Relaxed crystal structures

LiTbTe2 (I41/amd), relaxed in r2SCAN+rVV10:
{"group": "I4_1/amd", "origin": 2, "cell": {"a": 6.12, "c": 12.338}, "sites": [["Li", "4a", 0, 0.75, 0.125], ["Tb", "4b", 0, 0.25, 0.375], ["Te", "8e", 0, 0.25, 0.1265]]}

ScNbTe2 (P-6m2), relaxed in r2SCAN+rVV10:
{"group": "P-6m2", "cell": {"a": 3.707, "c": 7.657}, "sites": [["Nb", "1a", 0, 0, 0], ["Sc", "1b", 0, 0, 0.5], ["Te", "2h", "1/3", "2/3", 0.2402]]}

ScNbTe2 (P63/mmc), no spin, relaxed in r2SCAN+rVV10:
{"group": "P6_3/mmc", "cell": {"a": 3.701, "c": 15.302}, "sites": [["Sc", "2a", 0, 0, 0], ["Nb", "2b", 0, 0, 0.25], ["Te", "4f", "1/3", "2/3", 0.1287]]}

RhIrTe2 (P-3m1), relaxed in r2SCAN+rVV10:
{"group": "P-3m1", "cell": {"a": 4.038, "c": 5.65}, "sites": [["Ir", "1a", 0, 0, 0], ["Rh", "1b", 0, 0, 0.5], ["Te", "2d", "1/3", "2/3", 0.245]]}

IrTe (P63/mmc), no spin, relaxed in r2SCAN+rVV10:
{"group": "P6_3/mmc", "cell": {"a": 4.058, "c": 5.631}, "sites": [["Ir", "2a", 0, 0, 0], ["Te", "2c", "1/3", "2/3", 0.25]]}
